Relaxed structures: Pbam Ru5Si3(100) on Pnma IrSi(101)

2 cells of Ru5Si3(100) on 3 of IrSi(101), with [001] along [10-1]; the film is strained by +3.8% and −0.3% in the plane and −1.6% along its normal. The learned potential PET-MAD placed the film on the substrate, for up to three pairs of terminations. DFT then relaxed up to 6 Å on each side of the interface, with the rest of the substrate held and the rest of the film rigid, and the same atoms of each slab alone.

The interface (36 Ir, 50 Ru and 66 Si atoms), relaxed in r2SCAN+rVV10:
152
Lattice="0 8.3399 0 -9.7429 0 0 0 0 38.4" pbc="T T F"
Si -8.939 4.07 7.193
Si -5.692 4.07 7.193
Si -2.444 4.07 7.193
Si -8.936 0.392 7.624
Si -5.689 0.392 7.624
Si -2.441 0.392 7.624
Ir -7.312 2.258 7.789
Ir -4.065 2.258 7.789
Ir -0.817 2.258 7.789
Ir -8.935 6.362 7.929
Ir -5.688 6.362 7.929
Ir -2.44 6.362 7.929
Ir -7.312 8.289 9.484
Ir -4.064 8.289 9.484
Ir -0.816 8.289 9.484
Ir -8.935 4.035 9.564
Ir -5.687 4.035 9.564
Ir -2.44 4.035 9.564
Si -7.31 5.847 9.627
Si -4.062 5.847 9.627
Si -0.815 5.847 9.627
Si -7.308 2.252 10.21
Si -4.06 2.252 10.21
Si -0.812 2.252 10.21
Si -8.934 0.346 11.206
Si -5.686 0.346 11.206
Si -2.439 0.346 11.206
Si -8.929 5.109 11.727
Si -5.681 5.109 11.727
Si -2.434 5.109 11.727
Ir -7.307 6.856 11.906
Ir -4.059 6.856 11.906
Ir -0.812 6.856 11.906
Ir -8.931 2.663 11.957
Ir -5.683 2.663 11.957
Ir -2.436 2.663 11.957
Ir -5.64 0.438 13.628
Ir -7.441 4.63 13.633
Ir -3.905 4.618 13.64
Ir -0.834 4.616 13.636
Ir -8.993 0.353 13.653
Ir -2.407 0.39 13.651
Si -7.327 2.129 13.816
Si -0.815 2.186 13.813
Si -4.028 2.177 13.856
Si -4.01 6.95 14.344
Si -0.852 6.913 14.358
Si -7.333 6.989 14.416
Si -5.68 4.991 15.143
Si -8.956 5.053 15.401
Si -2.41 5.038 15.465
Si -9.019 1.354 15.875
Si -2.356 1.414 15.9
Si -5.65 1.514 15.892
Ir -7.444 3.107 15.974
Ir -3.921 3.163 16.055
Ir -0.76 3.208 16.067
Ir -5.58 7.482 16.061
Ir -9.133 7.311 16.223
Ir -2.418 7.353 16.167
Ir -5.731 5.03 17.455
Ir -7.577 0.812 17.702
Ir -3.687 0.98 17.869
Ir -8.568 4.897 17.876
Ir -2.69 5.097 17.873
Ir -0.834 1.104 18.038
Si -7.153 6.9 17.987
Si -4.277 6.933 17.985
Si -0.752 6.679 18.078
Si -6.961 3.065 18.302
Si -4.516 3.238 18.431
Si -0.652 3.47 18.41
Ru -2.552 7.4 19.466
Ru -2.57 2.995 19.58
Si -8.711 1.349 19.727
Ru -5.704 1.46 19.674
Ru -5.298 5.507 20.023
Si -7.999 5.703 20
Ru -0.754 5.219 20.071
Ru -7.236 7.821 20.377
Ru -7.476 3.47 20.528
Si -3.554 1.036 20.613
Si -3.043 5.326 20.794
Ru -1.152 1.109 20.865
Si -9.428 7.507 21.357
Si -9.6 3.286 21.499
Ru -4.737 3.36 21.456
Ru -4.688 7.48 21.542
Si -5.911 1.252 22.12
Ru -2.081 3.425 22.114
Ru -1.966 7.201 22.078
Ru -8.448 1.263 22.21
Ru -8.608 5.432 22.274
Si -6.102 5.388 22.269
Ru -3.416 1.202 23.029
Ru -6.893 3.299 23.146
Ru -6.887 7.537 23.116
Ru -3.651 5.38 23.166
Si -1.026 1.216 23.298
Si -1.179 5.341 23.358
Si -4.645 3.245 23.94
Ru -9.559 3.303 23.962
Ru -9.541 7.525 23.959
Si -4.66 7.536 23.978
Si -8.231 1.216 24.66
Si -8.226 5.394 24.684
Ru -5.731 1.233 24.797
Ru -2.44 3.288 24.759
Ru -5.731 5.403 24.797
Ru -2.44 7.458 24.759
Ru -0.853 1.232 25.672
Ru -7.313 3.291 25.708
Ru -0.853 5.402 25.672
Ru -7.313 7.461 25.708
Si -3.352 1.217 25.819
Si -3.352 5.387 25.819
Si -9.511 3.314 26.522
Ru -4.64 3.313 26.518
Si -9.511 7.484 26.522
Ru -4.64 7.483 26.518
Ru -8.377 1.223 27.322
Si -5.906 1.226 27.252
Ru -1.98 3.315 27.349
Ru -8.377 5.393 27.322
Si -5.906 5.396 27.252
Ru -1.98 7.485 27.349
Ru -3.586 1.227 28.283
Si -1.038 1.227 28.294
Ru -6.826 3.312 28.284
Ru -3.586 5.397 28.283
Si -1.038 5.397 28.294
Ru -6.826 7.482 28.284
Ru -9.486 3.307 28.953
Si -4.561 3.312 29.007
Ru -9.486 7.477 28.953
Si -4.561 7.482 29.007
Si -8.21 1.227 29.715
Si -8.21 5.397 29.715
Ru -5.819 1.229 30.003
Ru -2.321 3.307 29.975
Ru -5.819 5.399 30.003
Ru -2.321 7.477 29.975
Ru -0.722 1.221 30.663
Ru -0.722 5.391 30.663
Si -3.367 1.222 30.813
Ru -7.328 3.317 30.82
Si -3.367 5.392 30.813
Ru -7.328 7.487 30.82
Ru -4.782 3.312 31.307
Ru -4.782 7.482 31.307
Si -9.665 3.304 31.382
Si -9.665 7.474 31.382

The interface (36 Ir, 50 Ru and 66 Si atoms), relaxed in r2SCAN+rVV10:
152
Lattice="0 8.3399 0 -9.7429 0 0 0 0 38.4" pbc="T T F"
Si -8.939 4.07 7.141
Si -5.692 4.07 7.141
Si -2.444 4.07 7.141
Si -8.936 0.392 7.572
Si -5.689 0.392 7.572
Si -2.441 0.392 7.572
Ir -7.312 2.258 7.737
Ir -4.065 2.258 7.737
Ir -0.817 2.258 7.737
Ir -8.935 6.362 7.877
Ir -5.688 6.362 7.877
Ir -2.44 6.362 7.877
Ir -7.312 8.289 9.432
Ir -4.064 8.289 9.432
Ir -0.816 8.289 9.432
Ir -8.935 4.035 9.512
Ir -5.687 4.035 9.512
Ir -2.44 4.035 9.512
Si -7.31 5.847 9.576
Si -4.062 5.847 9.576
Si -0.815 5.847 9.576
Si -7.308 2.252 10.159
Si -4.06 2.252 10.159
Si -0.812 2.252 10.159
Si -8.934 0.346 11.154
Si -5.686 0.346 11.154
Si -2.439 0.346 11.154
Si -8.929 5.109 11.675
Si -5.681 5.109 11.675
Si -2.434 5.109 11.675
Ir -8.931 2.663 11.905
Ir -5.683 2.663 11.905
Ir -2.436 2.663 11.905
Ir -7.307 6.856 11.854
Ir -4.059 6.856 11.854
Ir -0.812 6.856 11.854
Ir -0.678 4.592 13.543
Ir -8.874 0.394 13.597
Ir -5.753 0.392 13.63
Ir -2.44 0.446 13.561
Ir -7.31 4.614 13.595
Ir -4.197 4.609 13.614
Si -4.093 2.146 13.793
Si -0.79 2.146 13.751
Si -7.311 2.209 13.812
Si -7.319 6.923 14.294
Si -0.748 6.924 14.267
Si -4.146 6.98 14.364
Si -2.42 5.022 15.1
Si -5.718 5.038 15.347
Si -8.927 5.03 15.356
Si -8.86 1.383 15.825
Si -2.419 1.497 15.764
Si -5.732 1.408 15.94
Ir -0.682 3.172 15.943
Ir -2.372 7.383 15.897
Ir -4.155 3.101 16.012
Ir -7.348 3.228 16.094
Ir -8.873 7.294 16.072
Ir -5.883 7.412 16.189
Ir -2.6 5.059 17.446
Ir -0.69 0.886 17.592
Ir -5.607 5.052 17.675
Si -3.923 6.941 17.744
Ir -9.383 5.059 17.831
Ir -7.503 0.878 17.869
Ir -3.483 0.909 17.891
Si -1.087 6.862 17.94
Si -7.528 6.6 17.993
Si -1.091 3.037 18.269
Si -4.228 3.283 18.447
Si -7.003 3.237 18.479
Ru -5.684 7.475 19.189
Si -9.153 0.157 19.584
Ru -5.506 1.671 19.61
Ru -1.892 8.148 19.833
Ru -2.313 4.154 19.851
Si -9.411 4.131 19.983
Si -3.169 1.888 20.314
Ru -8.115 6.228 20.328
Ru -7.996 2.202 20.416
Si -3.592 6.284 20.453
Ru -0.877 2.13 20.975
Ru -1.012 6.002 21.065
Si -6.808 -0.001 21.196
Ru -4.425 4.042 21.202
Si -6.817 4.172 21.19
Ru -4.204 0.004 21.387
Ru -5.868 6.242 21.977
Ru -9.195 8.307 21.956
Ru -5.878 2.02 22.141
Ru -9.07 4.136 22.261
Si -1.801 4.062 22.332
Si -1.886 8.288 22.299
Ru -3.177 2.102 22.906
Ru -3.201 6.142 22.924
Si -8.064 2.011 22.976
Si -8.037 6.251 22.959
Ru -0.554 1.991 23.656
Si -4.415 4.135 23.66
Ru -0.548 6.276 23.663
Si -4.477 8.3 23.735
Ru -6.874 4.147 23.796
Ru -7.013 8.292 23.762
Ru -2.132 8.29 24.645
Ru -5.399 2.065 24.667
Ru -2.079 4.118 24.662
Ru -5.399 6.235 24.667
Si -9.361 4.135 24.778
Si -9.361 8.305 24.778
Ru -8.072 2.035 25.48
Si -3.2 2.038 25.481
Ru -8.072 6.205 25.48
Si -3.2 6.208 25.481
Si -6.79 4.107 26.185
Si -6.79 8.277 26.185
Ru -1.002 2.006 26.293
Ru -4.293 4.12 26.331
Ru -1.002 6.176 26.293
Ru -4.293 8.29 26.331
Ru -9.225 4.109 27.156
Si -1.962 4.098 27.209
Ru -9.225 8.279 27.156
Si -1.962 8.268 27.209
Ru -5.848 2.023 27.254
Ru -5.848 6.193 27.254
Si -8.063 2.021 27.989
Ru -3.207 2.026 28.049
Si -8.063 6.191 27.989
Ru -3.207 6.196 28.049
Ru -6.996 4.108 28.743
Ru -6.996 8.278 28.743
Si -4.524 4.107 28.789
Si -4.524 8.277 28.789
Ru -0.455 2.025 28.861
Ru -0.455 6.195 28.861
Ru -1.867 4.111 29.577
Ru -1.867 8.281 29.577
Ru -5.492 2.02 29.887
Ru -5.492 6.19 29.887
Si -3.104 2.022 30.448
Si -3.104 6.192 30.448
Ru -8.058 2.028 30.471
Si -9.424 4.109 30.548
Ru -8.058 6.198 30.471
Si -9.424 8.279 30.548
Si -6.451 4.104 31.009
Si -6.451 8.274 31.009
Ru -4.024 4.108 31.177
Ru -4.024 8.278 31.177
Ru -0.959 2.029 31.338
Ru -0.959 6.199 31.338

The strained slab of Pbam Ru5Si3(100) alone (50 Ru and 30 Si atoms), relaxed in r2SCAN+rVV10:
80
Lattice="0 8.3399 0 -9.7429 0 0 0 0 25.6" pbc="T T F"
Ru -5.576 1.354 6.946
Ru -2.488 0.104 6.996
Ru -5.572 7.175 6.953
Si -9.163 4.28 7.05
Si -0.065 0.098 7.267
Ru -1.846 4.252 7.481
Si -3.437 2.146 7.735
Si -3.421 6.394 7.732
Ru -8.112 2.179 7.792
Ru -8.112 6.371 7.791
Si -6.766 4.271 8.209
Ru -0.96 2.091 8.375
Ru -0.964 6.447 8.374
Si -6.92 0.105 8.522
Ru -4.318 4.275 8.519
Ru -4.372 0.098 8.88
Si -1.99 0.098 9.448
Ru -5.889 2.241 9.388
Ru -9.251 4.274 9.381
Ru -5.891 6.303 9.391
Ru -9.188 0.101 9.604
Si -1.865 4.277 9.774
Si -8.073 2.227 10.27
Ru -3.219 2.25 10.265
Si -8.074 6.323 10.27
Ru -3.221 6.288 10.27
Si -4.545 4.28 10.941
Ru -0.583 2.267 11.004
Ru -0.583 6.282 11.005
Ru -6.939 0.109 11.12
Ru -7.033 4.276 11.086
Si -4.433 0.12 11.203
Ru -2.088 0.094 11.91
Ru -5.422 2.211 12.008
Ru -5.422 6.381 12.008
Si -9.384 0.111 12.119
Si -9.384 4.281 12.119
Ru -2.151 4.264 12.069
Ru -8.095 2.181 12.821
Si -3.223 2.184 12.822
Ru -8.095 6.351 12.821
Si -3.223 6.354 12.822
Si -6.812 0.083 13.526
Si -6.812 4.253 13.526
Ru -1.025 2.152 13.634
Ru -1.025 6.322 13.634
Ru -4.315 0.097 13.672
Ru -4.315 4.267 13.672
Ru -9.247 0.085 14.497
Ru -9.247 4.255 14.497
Si -1.985 0.074 14.55
Ru -5.87 2.169 14.595
Si -1.985 4.244 14.55
Ru -5.87 6.339 14.595
Si -8.086 2.167 15.331
Si -8.086 6.338 15.331
Ru -3.23 2.172 15.39
Ru -3.23 6.342 15.39
Ru -7.019 0.084 16.084
Si -4.547 0.084 16.131
Ru -7.019 4.254 16.084
Si -4.547 4.254 16.131
Ru -0.478 2.171 16.202
Ru -0.478 6.341 16.202
Ru -1.89 0.088 16.919
Ru -1.89 4.258 16.919
Ru -5.515 2.167 17.228
Ru -5.515 6.337 17.228
Ru -8.08 2.174 17.812
Si -3.127 2.169 17.789
Ru -8.08 6.344 17.812
Si -3.127 6.339 17.789
Si -9.447 0.085 17.889
Si -9.447 4.255 17.889
Si -6.473 0.08 18.35
Si -6.473 4.25 18.35
Ru -4.047 0.084 18.519
Ru -4.047 4.254 18.519
Ru -0.982 2.175 18.68
Ru -0.982 6.345 18.68

The interface (36 Ir, 50 Ru and 66 Si atoms), relaxed in r2SCAN+rVV10:
152
Lattice="0 8.3399 0 -9.7429 0 0 0 0 38.4" pbc="T T F"
Si -8.939 4.07 7.154
Si -5.692 4.07 7.154
Si -2.444 4.07 7.154
Si -8.936 0.392 7.585
Si -5.689 0.392 7.585
Si -2.441 0.392 7.585
Ir -7.312 2.258 7.75
Ir -4.065 2.258 7.75
Ir -0.817 2.258 7.75
Ir -8.935 6.362 7.89
Ir -5.688 6.362 7.89
Ir -2.44 6.362 7.89
Ir -7.312 8.289 9.445
Ir -4.064 8.289 9.445
Ir -0.816 8.289 9.445
Ir -8.935 4.035 9.525
Ir -5.687 4.035 9.525
Ir -2.44 4.035 9.525
Si -7.31 5.847 9.588
Si -4.062 5.847 9.588
Si -0.815 5.847 9.588
Si -7.308 2.252 10.171
Si -4.06 2.252 10.171
Si -0.812 2.252 10.171
Si -8.934 0.346 11.167
Si -5.686 0.346 11.167
Si -2.439 0.346 11.167
Si -8.929 5.109 11.688
Si -5.681 5.109 11.688
Si -2.434 5.109 11.688
Ir -8.931 2.663 11.918
Ir -5.683 2.663 11.918
Ir -2.436 2.663 11.918
Ir -7.307 6.856 11.867
Ir -4.059 6.856 11.867
Ir -0.812 6.856 11.867
Ir -7.337 4.589 13.534
Ir -8.937 0.393 13.585
Ir -5.647 0.424 13.613
Ir -2.453 0.436 13.638
Ir -0.828 4.589 13.585
Ir -3.964 4.639 13.653
Si -7.311 2.158 13.784
Si -0.808 2.167 13.835
Si -4.042 2.211 13.869
Si -7.341 6.908 14.252
Si -0.779 6.912 14.279
Si -4.017 6.973 14.417
Si -5.704 5.013 15.239
Si -8.922 5.021 15.274
Si -2.372 4.975 15.396
Si -8.934 1.361 15.841
Si -5.75 1.402 15.84
Si -2.434 1.497 15.955
Ir -7.361 3.194 15.969
Ir -8.924 7.302 16.025
Ir -5.853 7.321 16.027
Ir -4.197 3.215 16.116
Ir -0.697 3.174 16.055
Ir -2.202 7.394 16.1
Ir -4.133 0.689 17.491
Si -3.998 6.662 17.503
Ir -7.391 0.861 17.64
Ir -5.865 4.996 17.671
Ir -8.81 5.11 17.728
Ir -0.69 0.962 17.839
Ir -2.021 5.057 17.767
Si -0.682 6.943 18.098
Si -7.1 6.962 18.181
Si -7.312 3.207 18.408
Si -0.618 3.23 18.527
Si -4.847 3.034 18.585
Si -8.762 1.323 19.617
Ru -3.978 5.785 19.637
Ru -3.494 1.593 19.788
Si -2.633 3.85 19.786
Si -8.885 6.118 19.881
Ru -6.367 1.794 20.18
Si -2.689 7.608 20.242
Ru -8.75 3.754 20.261
Ru -6.539 5.82 20.283
Ru -0.417 7.953 20.551
Ru -1.212 2.286 20.939
Ru -1.426 5.432 21.119
Ru -4.635 3.655 21.255
Ru -4.825 7.886 21.292
Si -7.196 7.885 21.47
Si -6.891 3.712 21.662
Ru -8.472 1.542 22.071
Si -3.658 5.797 22.122
Si -3.545 1.566 22.173
Ru -8.581 5.923 22.207
Si -0.079 3.726 22.674
Ru -2.454 7.813 22.804
Ru -5.877 1.669 22.855
Ru -5.917 5.724 22.87
Ru -2.611 3.699 22.983
Si -0.002 7.916 22.963
Ru -0.989 1.681 23.75
Ru -1.02 5.705 23.809
Si -4.912 7.868 23.836
Ru -7.518 3.706 23.894
Si -4.971 3.694 23.919
Ru -7.394 7.884 23.861
Ru -3.662 1.531 24.621
Ru -3.682 5.833 24.613
Si -8.56 1.584 24.66
Si -8.567 5.812 24.702
Si -2.383 3.705 25.337
Si -2.383 7.875 25.337
Ru -6.338 1.636 25.445
Ru -6.338 5.806 25.445
Ru -9.629 3.692 25.484
Ru -9.629 7.861 25.484
Ru -1.468 1.633 26.395
Ru -4.751 3.693 26.358
Ru -1.468 5.803 26.395
Ru -4.751 7.863 26.358
Si -7.25 3.708 26.506
Si -7.25 7.878 26.506
Ru -8.551 1.615 27.199
Si -3.673 1.614 27.18
Ru -8.551 5.785 27.199
Si -3.673 5.784 27.18
Si -0.056 3.7 27.93
Si -0.056 7.87 27.93
Ru -5.889 1.613 28.009
Ru -5.889 5.783 28.009
Ru -2.526 3.705 28.058
Ru -2.526 7.875 28.058
Ru -7.461 3.698 28.874
Si -4.915 3.702 28.937
Ru -7.461 7.868 28.874
Si -4.915 7.872 28.937
Ru -0.993 1.615 28.967
Ru -0.993 5.785 28.967
Ru -3.67 1.62 29.671
Ru -3.67 5.79 29.671
Si -8.503 1.616 29.771
Si -8.503 5.786 29.771
Ru -9.725 3.7 30.502
Si -2.509 3.71 30.52
Ru -9.725 7.87 30.502
Si -2.509 7.88 30.52
Ru -6.267 1.615 30.577
Ru -6.267 5.785 30.577
Ru -4.806 3.697 31.232
Ru -4.806 7.867 31.232
Si -7.392 3.702 31.307
Si -7.392 7.872 31.307
Ru -1.618 1.625 31.407
Ru -1.618 5.795 31.407

The strained slab of Pbam Ru5Si3(100) alone (50 Ru and 30 Si atoms), relaxed in r2SCAN+rVV10:
80
Lattice="0 8.3399 0 -9.7429 0 0 0 0 25.6" pbc="T T F"
Ru -3.694 1.584 6.942
Ru -3.699 5.8 6.943
Si -8.685 1.363 6.998
Si -8.686 6.023 6.998
Si -2.477 3.693 7.297
Ru -6.307 1.663 7.482
Ru -6.308 5.719 7.482
Si -2.575 7.86 7.513
Ru -9.005 3.693 7.565
Ru -0.152 7.863 7.844
Ru -1.203 1.934 8.294
Ru -1.205 5.453 8.297
Si -7.288 7.863 8.431
Ru -4.614 3.69 8.479
Ru -4.866 7.861 8.595
Si -6.97 3.691 8.708
Si -3.496 1.567 9.28
Si -3.497 5.81 9.28
Ru -8.405 1.547 9.379
Ru -8.406 5.841 9.379
Si -9.732 3.69 9.902
Ru -5.795 1.683 10.041
Ru -5.797 5.697 10.04
Ru -2.376 7.857 9.991
Ru -2.54 3.687 10.137
Si -9.647 7.861 10.181
Ru -7.256 7.864 10.935
Ru -0.899 1.684 10.971
Ru -7.398 3.693 11.031
Ru -0.898 5.691 10.972
Si -4.879 3.69 11.12
Si -4.813 7.856 11.089
Ru -3.557 1.538 11.797
Ru -3.556 5.83 11.797
Si -8.445 1.57 11.881
Si -8.444 5.805 11.88
Si -2.26 3.695 12.519
Si -2.26 7.865 12.519
Ru -6.215 1.626 12.627
Ru -6.215 5.796 12.627
Ru -9.506 3.682 12.666
Ru -9.506 7.851 12.666
Ru -4.628 3.683 13.541
Ru -4.628 7.853 13.541
Ru -1.345 1.623 13.577
Ru -1.345 5.794 13.577
Si -7.127 3.698 13.688
Si -7.127 7.868 13.688
Ru -8.428 1.605 14.381
Si -3.55 1.604 14.363
Ru -8.428 5.775 14.381
Si -3.55 5.774 14.363
Si -9.676 3.69 15.113
Si -9.676 7.86 15.113
Ru -5.766 1.603 15.191
Ru -2.403 3.695 15.24
Ru -5.766 5.773 15.191
Ru -2.403 7.865 15.24
Ru -0.87 1.605 16.149
Ru -7.338 3.688 16.057
Si -4.792 3.692 16.119
Ru -0.87 5.775 16.149
Ru -7.338 7.858 16.057
Si -4.792 7.862 16.119
Ru -3.547 1.61 16.854
Ru -3.547 5.78 16.854
Si -8.38 1.606 16.953
Si -8.38 5.776 16.953
Ru -9.602 3.69 17.684
Si -2.386 3.7 17.702
Ru -9.602 7.86 17.684
Si -2.386 7.87 17.702
Ru -6.144 1.605 17.759
Ru -6.144 5.775 17.759
Ru -4.683 3.687 18.414
Ru -4.683 7.857 18.414
Si -7.269 3.692 18.49
Si -7.269 7.862 18.49
Ru -1.495 1.615 18.59
Ru -1.495 5.785 18.59
